Relaxed structures from a DFT study of gaseous MoF2(OH); name: difluoro(hydroxo)molybdenum

They can include metastable forms and fragments. An ion may have rearranged or come apart. Learned potentials proposed many of the starting structures.

The neutral form of MoF2(OH) (2 F, 1 H, 1 Mo and 1 O atoms, quartet), relaxed in ωB97X-D3(BJ):
5
pbc="F F F"
Mo -0.425 0.092 0.281
F -1.664 1.3 -0.425
F -0.347 -0.276 2.113
O 0.788 -0.746 -0.876
H 1.647 -0.369 -1.093

The cation of MoF2(OH) (2 F, 1 H, 1 Mo and 1 O atoms, charge +1, triplet), relaxed in ωB97X-D3(BJ):
5
pbc="F F F"
Mo -0.332 0.131 0.325
F -1.91 0.748 -0.282
F -0.33 0.117 2.118
O 0.888 -0.341 -0.85
H 1.684 -0.655 -1.311

The anion of MoF2(OH) (2 F, 1 H, 1 Mo and 1 O atoms, charge -1, triplet), relaxed in ωB97X-D3(BJ):
5
pbc="F F F"
Mo -0.37 0.078 0.293
F -1.688 1.346 -0.269
F -0.151 -0.378 2.138
O 0.709 -0.798 -1.024
H 1.5 -0.248 -1.137
